Relaxed point defects in Bi7Ta3O18 (C2/m)

Each is one defect in a periodic cell, named by the atoms that it adds and removes. Nearby atoms may have rearranged, and its site needn't be the most stable one. Unless it was free, the lattice is the bulk crystal's, which may come from another functional.

Fe in place of one Bi atom (Bi27FeO72Ta12, charge +1, atomic moments summing to 3.8 μB), loosely relaxed in HSE06:
112
Lattice="0.4301 -7.6121 -6.6462 0.4301 7.6121 -6.6462 16.145 -3.8061 0.0061" pbc="T T T"
Ta 8.874 -1.864 -13.213
O 10.765 -2.162 -12.694
Bi 2.521 -0.084 -12.396
O 4.617 0.021 -12.379
Bi 12.162 -3.771 -12.082
O 3.084 -2.154 -11.285
O 8.338 -1.508 -11.311
Bi 5.383 -1.929 -11.019
O 13.021 -1.584 -10.968
Ta 15.061 -5.71 -10.775
Ta 15.15 -1.906 -10.757
O 14.655 -3.8 -10.451
O 6.488 -3.808 -10.266
Bi 8.692 -3.802 -10.165
O 0.658 -1.768 -10.055
O 0.75 1.779 -10.108
O 11.348 -3.799 -10.026
O 10.88 -0.037 -9.91
Bi 8.631 0.003 -9.73
O 2.778 -0.084 -9.637
O 6.162 -0.04 -9.296
Ta 2.42 -1.97 -9.21
Ta 2.572 1.78 -9.152
O 4.452 -5.402 -9.057
O 4.362 -2.35 -9.06
O 2.102 -3.883 -9.006
Bi 12.167 -5.646 -8.905
Bi 12.152 -1.906 -8.949
Bi 12.135 1.932 -8.884
O 14.405 -6.01 -8.797
O 14.449 -1.61 -8.812
O 14.381 1.582 -8.786
O 2.38 3.722 -8.746
O 8.508 -5.302 -8.456
O 8.62 -2.213 -8.464
O 8.64 2.316 -8.457
O 4.411 1.751 -8.444
Bi 5.66 -3.886 -8.031
Bi 5.706 3.896 -7.93
O 12.947 -3.822 -7.779
Fe 5.498 0.254 -7.695
Bi 15.04 -3.798 -7.594
O 2.142 -6.144 -7.448
O 2.08 -1.637 -7.395
O 1.762 1.398 -7.449
Bi 14.843 -7.629 -7.262
Bi 14.829 -0.014 -7.266
O 2.079 5.995 -7.342
O 12.789 -7.629 -7.159
O 12.775 -0.023 -7.163
O 6.374 -1.282 -6.938
O 8.794 -7.549 -6.847
O 6.336 -5.941 -6.813
O 8.928 0.037 -6.816
O 6.534 1.569 -6.749
Ta 8.435 -1.864 -6.615
Ta 8.48 1.95 -6.555
Ta 8.377 -5.635 -6.539
O 4.363 -4.038 -6.181
O 7.846 -3.717 -6.244
O 10.408 2.271 -6.187
O 8.037 3.843 -6.177
O 4.273 0.11 -6.144
Bi 2.266 3.893 -6.129
O 4.382 3.951 -6.056
O 14.913 -9.875 -6.003
O 10.194 -5.266 -6.025
O 14.931 -5.325 -5.961
O 14.85 -2.273 -5.997
O 10.216 -2.216 -5.993
O 14.896 2.253 -5.997
Bi 2.28 -3.907 -5.856
Bi 2.178 0.013 -5.842
Bi 11.336 -7.636 -5.359
Bi 11.687 -3.788 -5.376
Bi 11.314 0.035 -5.382
Bi 5.247 -5.658 -4.832
Bi 5.533 -1.729 -4.773
O 7.753 -1.496 -4.667
O 2.718 2.088 -4.665
O 7.827 -6.018 -4.634
O 8.196 1.655 -4.576
Bi 5.026 1.906 -4.647
O 14.83 -7.607 -4.548
O 2.637 -2.311 -4.496
O 14.839 -0.014 -4.524
O 2.842 -5.377 -4.385
O 12.573 -5.951 -4.316
O 12.571 -1.627 -4.317
O 12.572 1.632 -4.314
Ta 14.632 -5.712 -4.11
Ta 14.647 -1.918 -4.122
O 14.201 -3.814 -3.771
O 6.086 -3.693 -3.549
O 0.274 1.633 -3.46
Bi 8.292 -3.79 -3.405
O 5.731 0.018 -3.415
O 10.924 -3.795 -3.349
O 0.22 -1.809 -3.289
O 10.437 -0.056 -3.272
Bi 8.236 0.087 -3.052
O 2.491 -0.084 -2.898
Ta 2.061 -1.977 -2.635
Ta 2.039 1.862 -2.628
Bi 11.691 -1.885 -2.28
O 14.014 -1.601 -2.157
O 4.011 -2.17 -2.143
O 8.369 -2.266 -1.8
Bi 4.727 -0.126 -1.333
O 12.505 -3.817 -1.108
Bi 14.587 -3.807 -0.963
O 6.061 -1.672 -0.434

Fe in place of one Bi atom (Bi27FeO72Ta12, atomic moments summing to 4.8 μB), relaxed in HSE06:
112
Lattice="0.4301 -7.6121 -6.6462 0.4301 7.6121 -6.6462 16.145 -3.8061 0.0061" pbc="T T T"
Ta 8.903 -1.894 -13.247
O 10.793 -2.219 -12.692
Bi 2.511 -0.042 -12.39
O 4.604 0.025 -12.177
Bi 12.161 -3.797 -12.08
O 8.383 -1.523 -11.369
O 3.086 -2.153 -11.225
Bi 5.408 -1.783 -10.885
O 13.004 -1.604 -10.936
Ta 15.05 -1.901 -10.759
Ta 15.041 -5.707 -10.746
O 14.619 -3.804 -10.41
O 6.526 -3.895 -10.151
Bi 8.739 -3.858 -10.139
O 0.659 1.746 -10.051
O 11.339 -3.808 -10.021
O 0.652 -1.748 -10.038
O 10.832 -0.011 -9.924
Bi 8.639 0.008 -9.803
O 2.771 -0.017 -9.565
O 5.946 -0.004 -9.591
Ta 2.428 -1.916 -9.21
Ta 2.414 1.883 -9.179
O 4.448 -5.409 -9.05
O 4.381 -2.252 -8.97
Bi 12.083 -5.661 -8.9
O 2.134 -3.837 -8.935
Bi 12.109 -1.92 -8.93
Bi 12.094 1.923 -8.884
O 4.384 2.192 -8.91
O 14.395 -5.992 -8.761
O 14.397 -1.608 -8.773
O 14.372 1.599 -8.754
O 2.131 3.793 -8.834
O 8.935 -5.362 -8.514
O 8.743 -2.268 -8.479
O 8.788 2.258 -8.506
Bi 5.659 -3.905 -7.916
Bi 5.664 3.891 -7.925
O 12.91 -3.805 -7.765
Fe 5.582 0.052 -7.66
Bi 14.998 -3.809 -7.581
O 2.163 -6.137 -7.43
O 2.011 -1.599 -7.386
O 1.924 1.505 -7.391
O 2.128 6.047 -7.357
Bi 14.811 -7.609 -7.266
Bi 14.813 -0.018 -7.255
O 12.755 -7.615 -7.165
O 6.6 -6.058 -7.23
O 12.758 -0.028 -7.148
O 6.488 -1.482 -6.951
O 6.582 1.478 -6.98
O 8.976 -7.606 -6.868
O 8.965 -0.016 -6.819
Ta 8.435 -5.697 -6.586
Ta 8.477 -1.91 -6.635
Ta 8.479 1.917 -6.599
O 7.943 -3.809 -6.32
O 8.023 3.804 -6.284
O 4.316 -3.924 -6.171
O 4.284 0.048 -6.194
O 10.401 2.242 -6.163
O 10.334 -5.364 -6.054
O 4.31 3.803 -6.129
Bi 2.243 3.882 -6.059
O 14.867 -9.884 -5.976
Bi 2.26 -3.828 -5.982
O 14.835 -2.271 -5.966
O 14.869 2.268 -5.966
O 14.875 -5.32 -5.945
O 10.256 -2.258 -5.947
Bi 2.219 -0.037 -5.816
Bi 11.277 -7.601 -5.398
Bi 11.717 -3.83 -5.378
Bi 11.297 0.01 -5.379
O 7.951 -6.088 -4.723
Bi 5.554 -1.81 -4.696
O 7.783 -1.556 -4.665
O 2.575 -2.245 -4.552
O 8.12 1.604 -4.642
O 2.696 2.165 -4.607
O 14.82 -7.604 -4.502
O 2.668 -5.426 -4.522
O 14.827 -0.004 -4.497
Bi 5.003 1.982 -4.531
O 12.557 -5.973 -4.283
Bi 4.914 -5.762 -4.268
O 12.56 -1.606 -4.278
O 12.561 1.606 -4.284
Ta 14.626 -5.702 -4.08
Ta 14.607 -1.906 -4.094
O 14.17 -3.8 -3.741
O 6.136 -3.654 -3.46
Bi 8.349 -3.788 -3.411
O 5.691 0 -3.358
O 0.234 1.695 -3.402
O 16.337 -5.527 -3.302
O 10.924 -3.811 -3.344
O 10.425 -0.028 -3.257
O 2.431 -0.031 -2.95
Bi 8.243 0.093 -3.041
Ta 2.063 -1.94 -2.633
Ta 2.009 1.889 -2.619
Bi 11.637 -1.903 -2.257
O 3.971 -2.218 -2.222
O 13.978 -1.601 -2.121
O 8.533 -2.287 -1.835
Bi 4.796 -0.046 -1.319
O 12.481 -3.816 -1.099
Bi 14.565 -3.817 -0.96
O 6.176 -1.58 -0.561

Fe in place of one Bi atom (Bi27FeO72Ta12, charge -1, atomic moments summing to 3.9 μB), loosely relaxed in HSE06:
112
Lattice="0.4301 -7.6121 -6.6462 0.4301 7.6121 -6.6462 16.145 -3.8061 0.0061" pbc="T T T"
Ta 8.884 -1.901 -13.236
O 10.79 -2.216 -12.677
Bi 2.496 -0.036 -12.406
O 4.584 0.005 -12.276
Bi 12.135 -3.801 -12.061
O 8.382 -1.525 -11.339
O 3.092 -2.195 -11.232
Bi 5.427 -1.826 -10.969
O 13.02 -1.619 -10.939
Ta 15.07 -1.903 -10.754
Ta 15.052 -5.706 -10.745
O 14.633 -3.805 -10.413
O 6.545 -3.834 -10.157
Bi 8.715 -3.841 -10.119
O 11.375 -3.801 -10.004
O 0.659 -1.737 -10.027
O 0.672 1.727 -10.032
O 10.859 -0.007 -9.911
O 6.043 -0.012 -9.761
Bi 8.605 -0.002 -9.797
O 2.793 -0.015 -9.617
Ta 2.452 -1.908 -9.216
Ta 2.459 1.877 -9.204
O 4.427 -2.212 -8.995
O 4.446 2.164 -8.967
Bi 12.092 -5.669 -8.906
O 4.39 -5.407 -8.901
O 2.137 -3.816 -8.937
Bi 12.132 -1.906 -8.932
Bi 12.123 1.91 -8.915
O 2.148 3.785 -8.899
O 14.406 -5.998 -8.766
O 14.418 -1.6 -8.777
O 14.394 1.607 -8.764
O 8.911 -5.332 -8.473
O 8.673 -2.26 -8.446
O 8.624 2.265 -8.443
Bi 5.653 -3.882 -7.966
Bi 5.672 3.875 -7.971
O 12.93 -3.809 -7.761
Fe 5.524 0.053 -7.803
Bi 15.013 -3.808 -7.584
O 2.064 -6.142 -7.433
O 2.082 -1.566 -7.391
O 2.058 1.522 -7.39
O 2.065 6.091 -7.406
Bi 14.818 -7.613 -7.265
O 12.764 -7.614 -7.162
O 6.601 -6.076 -7.171
O 12.779 -0.011 -7.166
Bi 14.833 -0.004 -7.247
O 8.994 -7.61 -6.829
O 6.443 -1.558 -6.841
O 8.872 0.002 -6.768
O 6.437 1.583 -6.772
Ta 8.441 -5.704 -6.584
Ta 8.416 -1.916 -6.6
Ta 8.413 1.917 -6.564
O 4.314 -3.806 -6.19
O 7.977 -3.821 -6.248
O 4.309 3.733 -6.193
O 8.002 3.826 -6.219
O 14.89 -9.882 -5.975
O 10.351 -5.38 -6.038
O 14.891 -5.331 -5.965
Bi 2.264 -3.784 -5.984
O 14.861 -2.265 -5.978
O 10.253 -2.231 -5.956
O 4.305 0.017 -5.973
O 10.296 2.244 -6.033
O 14.876 2.272 -5.97
Bi 2.251 3.767 -5.999
Bi 2.219 -0.026 -5.719
Bi 11.265 -7.605 -5.402
Bi 11.7 -3.807 -5.394
Bi 11.282 -0.004 -5.372
Bi 5.46 -1.811 -4.785
Bi 5.25 1.859 -4.788
O 7.964 -6.079 -4.689
O 2.68 -5.412 -4.554
O 2.59 -2.188 -4.572
O 7.804 -1.587 -4.603
O 7.941 1.613 -4.581
O 2.682 2.149 -4.595
O 14.839 -7.608 -4.508
O 14.837 0.002 -4.513
O 12.574 -5.981 -4.284
Bi 4.968 -5.778 -4.342
O 12.563 -1.598 -4.285
O 12.572 1.605 -4.282
Ta 14.637 -5.699 -4.095
Ta 14.634 -1.906 -4.097
O 14.179 -3.799 -3.763
O 6.123 -3.758 -3.498
Bi 8.296 -3.798 -3.433
O 5.749 0.011 -3.385
O 0.234 1.715 -3.414
O 16.347 -5.523 -3.337
O 10.941 -3.811 -3.348
O 10.411 -0.007 -3.298
O 2.433 -0.018 -2.973
Bi 8.195 0.037 -3.044
Ta 2.057 -1.936 -2.603
Ta 2.052 1.902 -2.598
Bi 11.652 -1.921 -2.267
O 3.954 -2.22 -2.217
O 13.982 -1.602 -2.13
O 8.496 -2.307 -1.811
Bi 4.803 -0.01 -1.35
O 12.492 -3.799 -1.112
Bi 14.575 -3.806 -0.96
O 6.174 -1.554 -0.534

Fe in place of one Bi atom (Bi27FeO72Ta12, charge -3, atomic moments summing to 3.9 μB), loosely relaxed in HSE06:
112
Lattice="0.4301 -7.6121 -6.6462 0.4301 7.6121 -6.6462 16.145 -3.8061 0.0061" pbc="T T T"
O 10.915 -2.24 -12.934
Bi 2.469 -0.005 -12.441
O 4.561 -0.002 -12.292
Bi 12.134 -3.786 -12.067
O 8.579 -1.545 -11.405
O 3.078 -2.224 -11.176
Bi 5.362 -1.833 -10.958
O 13.073 -1.622 -10.861
Ta 14.994 -5.715 -10.645
Ta 15.109 -1.915 -10.611
O 14.624 -3.796 -10.262
O 6.508 -3.835 -10.196
Bi 8.747 -3.789 -10.169
O 11.164 -3.533 -10.1
O 0.736 1.651 -9.99
O 16.777 -5.53 -9.905
Bi 8.718 -0.002 -9.872
O 6.029 0 -9.797
O 10.906 -0.006 -9.812
O 2.841 -0.016 -9.561
Ta 2.42 -1.9 -9.192
Ta 2.502 1.879 -9.187
O 4.447 -2.181 -8.961
O 4.471 2.187 -8.985
Bi 11.973 -5.734 -8.914
O 4.402 -5.434 -8.864
O 2.208 -3.811 -8.873
Bi 12.06 -1.877 -8.927
Bi 12.047 1.875 -8.926
O 2.171 3.796 -8.909
O 14.49 -1.585 -8.682
O 14.45 1.588 -8.681
O 14.261 -5.906 -8.637
O 8.934 -5.332 -8.57
O 8.696 -2.261 -8.498
O 8.708 2.253 -8.498
Bi 5.653 -3.892 -7.998
Bi 5.709 3.899 -7.982
O 12.189 -7.605 -7.877
Fe 5.503 -0.017 -7.852
O 12.84 -3.765 -7.659
Bi 14.915 -3.883 -7.547
O 2.085 -6.128 -7.395
O 2.114 1.562 -7.358
O 2.12 6.086 -7.389
O 2.093 -1.569 -7.349
O 6.665 -6.076 -7.194
Bi 14.847 0.011 -7.194
O 12.819 -0.004 -7.112
O 8.992 -7.615 -6.98
Bi 14.547 -7.6 -6.924
O 6.467 -1.596 -6.88
O 6.467 1.586 -6.891
O 8.896 -0.005 -6.819
Ta 8.547 -5.723 -6.675
Ta 8.425 -1.923 -6.634
Ta 8.429 1.915 -6.637
O 10.494 -5.381 -6.292
O 8.052 -3.838 -6.299
O 8.04 3.83 -6.313
O 4.309 -3.785 -6.211
O 4.323 3.767 -6.213
Bi 2.234 -3.772 -6.027
O 10.264 -2.248 -5.987
O 4.335 -0.004 -6.031
O 10.258 2.252 -5.982
Bi 2.267 3.765 -6.004
O 14.863 -9.881 -5.847
O 14.863 -5.326 -5.835
O 14.855 -2.296 -5.819
O 14.855 2.287 -5.821
Bi 2.257 -0.013 -5.722
Bi 11.684 -7.605 -5.541
Bi 11.713 -3.829 -5.416
Bi 11.293 -0.01 -5.424
O 8.159 -6.073 -4.757
Bi 5.429 -1.847 -4.817
Bi 5.434 1.839 -4.828
O 7.794 -1.597 -4.663
O 7.787 1.589 -4.669
O 2.687 -5.414 -4.554
O 2.604 -2.189 -4.568
O 2.575 2.181 -4.556
Bi 4.948 -5.774 -4.356
O 14.97 -7.605 -4.283
O 12.546 -1.549 -4.274
O 14.845 0 -4.32
O 12.552 1.559 -4.272
O 12.627 -5.987 -4.218
Ta 14.679 -5.686 -3.951
Ta 14.583 -1.9 -3.988
O 14.152 -3.809 -3.604
O 10.738 -4.072 -3.458
O 6.086 -3.773 -3.537
Bi 8.326 -3.823 -3.527
O 10.28 0.003 -3.454
O 5.708 -0.001 -3.425
O 0.266 -1.621 -3.288
O 16.327 -2.104 -3.242
Bi 8.161 -0.001 -3.081
O 2.49 -0.004 -2.947
Ta 2.103 -1.924 -2.597
Ta 2.042 1.904 -2.601
Bi 11.533 -1.877 -2.279
O 4.004 -2.204 -2.238
O 13.823 -1.7 -1.988
O 8.51 -2.285 -1.927
Bi 4.833 0.013 -1.348
O 12.393 -3.838 -1.006
Bi 14.469 -3.702 -0.937
O 6.235 -1.556 -0.567
Ta 8.118 -1.891 -0.029

Fe in place of one Bi atom (Bi27FeO72Ta12, charge -2, atomic moments summing to 3.2 μB), loosely relaxed in HSE06:
112
Lattice="0.4301 -7.6121 -6.6462 0.4301 7.6121 -6.6462 16.145 -3.8061 0.0061" pbc="T T T"
Ta 8.875 -1.902 -13.241
O 10.783 -2.222 -12.698
Bi 2.495 -0.026 -12.423
O 4.584 0.011 -12.299
Bi 12.125 -3.801 -12.042
O 8.386 -1.529 -11.34
O 3.1 -2.2 -11.229
Bi 5.425 -1.826 -10.976
O 13.021 -1.611 -10.938
Ta 15.054 -5.709 -10.731
Ta 15.068 -1.907 -10.742
O 14.623 -3.805 -10.401
O 6.533 -3.826 -10.174
Bi 8.728 -3.835 -10.123
O 11.32 -3.802 -9.997
O 0.666 -1.721 -10.018
O 0.675 1.713 -10.027
O 10.866 -0.008 -9.895
O 6.047 -0.003 -9.771
Bi 8.611 -0.001 -9.796
O 2.809 -0.009 -9.615
Ta 2.454 -1.901 -9.22
Ta 2.458 1.886 -9.215
O 4.438 -2.194 -8.991
O 4.445 2.178 -8.981
Bi 12.095 -5.685 -8.883
O 4.397 -5.41 -8.888
O 2.158 -3.813 -8.939
Bi 12.133 -1.893 -8.905
Bi 12.117 1.891 -8.892
O 2.154 3.792 -8.91
O 14.412 -5.995 -8.755
O 14.423 -1.607 -8.768
O 14.393 1.611 -8.753
O 8.893 -5.338 -8.488
O 8.679 -2.264 -8.455
O 8.641 2.269 -8.451
Bi 5.657 -3.881 -7.976
Bi 5.672 3.876 -7.987
Fe 5.507 0.021 -7.821
O 12.92 -3.805 -7.699
Bi 15.004 -3.812 -7.563
O 2.058 -6.136 -7.436
O 2.083 -1.566 -7.393
O 2.065 1.532 -7.397
O 2.067 6.092 -7.409
Bi 14.82 -7.62 -7.254
O 12.742 -7.623 -7.196
O 6.588 -6.073 -7.156
O 12.758 -0.02 -7.199
Bi 14.829 -0.008 -7.241
O 6.449 -1.574 -6.853
O 8.973 -7.614 -6.848
O 8.862 0 -6.782
O 6.441 1.581 -6.807
Ta 8.441 -5.709 -6.593
Ta 8.422 -1.919 -6.608
Ta 8.414 1.916 -6.577
O 7.986 -3.825 -6.261
O 4.317 -3.806 -6.194
O 4.319 3.733 -6.202
O 8.001 3.823 -6.233
O 10.35 -5.381 -6.062
O 14.901 -9.878 -5.961
Bi 2.26 -3.776 -5.999
O 14.88 -2.258 -5.96
O 10.253 -2.235 -5.971
O 4.315 0.025 -6.015
O 10.281 2.238 -6.021
O 14.889 2.269 -5.952
Bi 2.261 3.769 -6.002
O 14.901 -5.336 -5.945
Bi 2.233 -0.012 -5.731
Bi 11.267 -7.609 -5.399
Bi 11.695 -3.813 -5.376
Bi 11.293 -0.003 -5.359
Bi 5.476 -1.822 -4.798
Bi 5.31 1.862 -4.821
O 7.97 -6.079 -4.695
O 2.674 -5.411 -4.566
O 2.577 -2.188 -4.579
O 7.808 -1.592 -4.613
O 7.897 1.613 -4.597
O 2.665 2.157 -4.595
O 14.852 -7.611 -4.478
O 14.847 0 -4.483
Bi 4.964 -5.767 -4.359
O 12.574 -5.998 -4.283
O 12.567 -1.593 -4.281
O 12.578 1.595 -4.281
Ta 14.638 -5.705 -4.079
Ta 14.633 -1.909 -4.083
O 14.166 -3.802 -3.752
O 6.111 -3.751 -3.523
Bi 8.311 -3.795 -3.443
O 5.769 0.007 -3.393
O 0.234 1.706 -3.392
O 16.35 -5.509 -3.32
O 10.882 -3.822 -3.342
O 10.432 0.003 -3.272
O 2.449 -0.014 -2.977
Bi 8.199 0.036 -3.042
Ta 2.064 -1.928 -2.61
Ta 2.061 1.905 -2.606
O 3.962 -2.219 -2.226
Bi 11.658 -1.905 -2.241
O 13.979 -1.611 -2.116
O 8.468 -2.302 -1.823
Bi 4.805 -0.006 -1.357
O 12.478 -3.802 -1.053
Bi 14.561 -3.812 -0.944
O 6.155 -1.557 -0.508
